Relaxed point defects in Ba4CuLi3P4 (P63/mmc)

Each is one defect in a periodic cell, named by the atoms that it adds and removes. Nearby atoms may have rearranged, and its site needn't be the most stable one. Unless it was free, the lattice is the bulk crystal's, which may come from another functional.

Cu in place of one P atom (Ba24Cu7Li18P23, charge -1, atomic moments summing to 0.3 μB), relaxed in r2SCAN+rVV10:
72
Lattice="8.8162 0 -8.8071 -4.4081 7.6351 -8.8071 4.4081 7.6351 8.8071" pbc="T T T"
Ba 4.416 7.545 -13.159
Ba 0.011 7.627 -13.203
Li 4.398 10.188 -11.111
P 4.421 5.001 -10.984
Li 2.175 6.334 -10.971
Li 6.647 6.325 -10.977
P 2.138 8.925 -10.983
P 6.668 8.923 -10.999
Ba 2.227 3.801 -8.798
Ba 6.669 3.82 -8.754
Ba -0.016 7.622 -8.819
Ba 4.416 7.631 -8.805
Ba 2.198 11.439 -8.82
Ba 6.595 11.423 -8.825
Li 6.583 1.152 -6.598
P 4.459 2.526 -6.602
Cu 8.817 2.767 -6.607
Cu 0.019 5.078 -6.615
Li 4.407 5.077 -6.612
Cu 8.82 5.23 -6.609
P -2.138 6.286 -6.609
P 2.147 6.322 -6.616
P 6.591 6.43 -6.606
Li -2.178 8.791 -6.611
Li 2.157 8.905 -6.615
Li 6.607 8.943 -6.604
P -0.049 10.169 -6.608
P 8.817 10.175 -6.608
P 4.39 10.256 -6.589
Cu 4.409 12.709 -6.602
Li 8.821 12.667 -6.603
P 6.554 13.915 -6.609
Ba 10.959 3.83 -4.457
Ba 2.212 3.808 -4.39
Ba 6.648 3.833 -4.441
Ba -0.006 7.62 -4.397
Ba 4.414 7.613 -4.412
Ba 8.811 7.627 -4.411
Ba 2.182 11.439 -4.413
Ba 6.627 11.428 -4.394
P 2.274 1.286 -2.231
Cu 4.402 2.539 -2.205
P 4.409 5.018 -2.201
P 0.006 5.092 -2.233
P 8.805 5.089 -2.17
Li 2.186 6.345 -2.202
Li 6.628 6.343 -2.198
Li 10.977 6.327 -2.228
P 2.143 8.936 -2.207
P 6.669 8.936 -2.184
P 10.964 8.921 -2.203
Cu -0.027 10.166 -2.221
Li 4.405 10.196 -2.204
Cu 8.83 10.16 -2.178
P -0.017 12.634 -2.223
P 4.409 12.709 -2.201
Li 2.233 13.963 -2.247
Li 0.012 2.555 -2.093
Ba 0 15.187 -0.052
Ba 2.167 3.84 0.034
Ba 0.005 7.621 0.007
Ba 4.404 7.617 -0.001
Ba 8.814 7.627 -0.002
Ba 2.197 11.437 -0.004
Li 4.417 5.08 2.205
P 6.685 6.315 2.204
P 2.227 6.445 2.197
Li 6.647 8.906 2.214
Li 2.212 8.952 2.203
P 4.425 10.243 2.185
Ba 4.4 7.639 4.402
Ba 2.221 11.424 4.423

Cu in place of one Ba atom (Ba23Cu7Li18P24, charge -1), relaxed in r2SCAN+rVV10:
72
Lattice="8.8162 0 -8.8071 -4.4081 7.6351 -8.8071 4.4081 7.6351 8.8071" pbc="T T T"
Ba 4.363 7.661 -13.296
Ba 6.591 3.861 -13.225
Li 4.412 10.244 -11.051
P 4.4 5.064 -10.999
Li 2.167 6.368 -11.045
Li 6.618 6.368 -10.961
P 2.156 8.969 -11
P 6.665 8.965 -10.994
Ba -0.057 7.663 -8.86
Ba 6.638 3.772 -8.811
Ba 8.808 7.624 -8.769
Ba 4.375 7.668 -8.822
Ba 2.206 11.453 -8.805
Ba 6.614 11.494 -8.774
P -2.289 6.32 -6.862
Li -2.424 8.875 -6.861
Li 6.797 1.181 -6.833
P 4.427 2.551 -6.663
Cu 0.003 5.063 -6.697
Li 4.383 5.061 -6.657
Li 8.74 12.707 -6.726
Cu 8.814 5.118 -6.568
P 2.092 6.343 -6.632
P 6.639 6.342 -6.621
Li 2.128 8.939 -6.591
Li 6.625 8.92 -6.592
P -0.063 10.176 -6.61
P 4.367 10.245 -6.565
P 8.81 10.155 -6.6
Cu 4.381 12.724 -6.57
P 6.496 13.917 -6.52
P 8.816 2.723 -6.442
Ba -0.114 7.642 -4.489
Ba 4.429 0.042 -4.44
Ba 6.56 3.811 -4.43
Ba 2.174 3.85 -4.395
Ba 4.377 7.623 -4.424
Ba 8.82 7.602 -4.356
Ba 6.622 11.444 -4.411
Ba 2.167 11.504 -4.377
P 2.324 1.362 -2.319
P 2.109 8.918 -2.3
P 10.893 9.025 -2.328
Li 4.409 10.197 -2.275
Cu 4.407 2.576 -2.219
P -0.027 5.092 -2.204
P 4.397 5.054 -2.172
Li 2.135 6.364 -2.215
Li 6.639 6.352 -2.181
P 6.643 8.939 -2.19
Cu -0.008 10.099 -2.156
Cu 8.793 10.201 -2.228
P 4.411 12.72 -2.215
P 8.848 5.123 -2.145
Li 2.261 14.069 -2.099
Li -0.014 2.415 -2.048
P 0.08 12.784 -1.956
Li 11.198 6.555 -1.886
Ba 2.154 3.783 -0.009
Ba 4.41 7.619 0.012
Ba 8.849 7.653 0.016
Ba 2.279 11.262 -0.011
Ba 6.617 11.452 -0.037
Cu 0.79 13.904 -0.006
Li 4.382 5.064 2.163
P 2.154 6.341 2.186
P 6.637 6.335 2.195
Li 6.638 8.939 2.224
P 4.415 10.24 2.225
Li 2.177 8.899 2.308
Ba 2.238 3.885 4.457
Ba 4.424 7.673 4.509
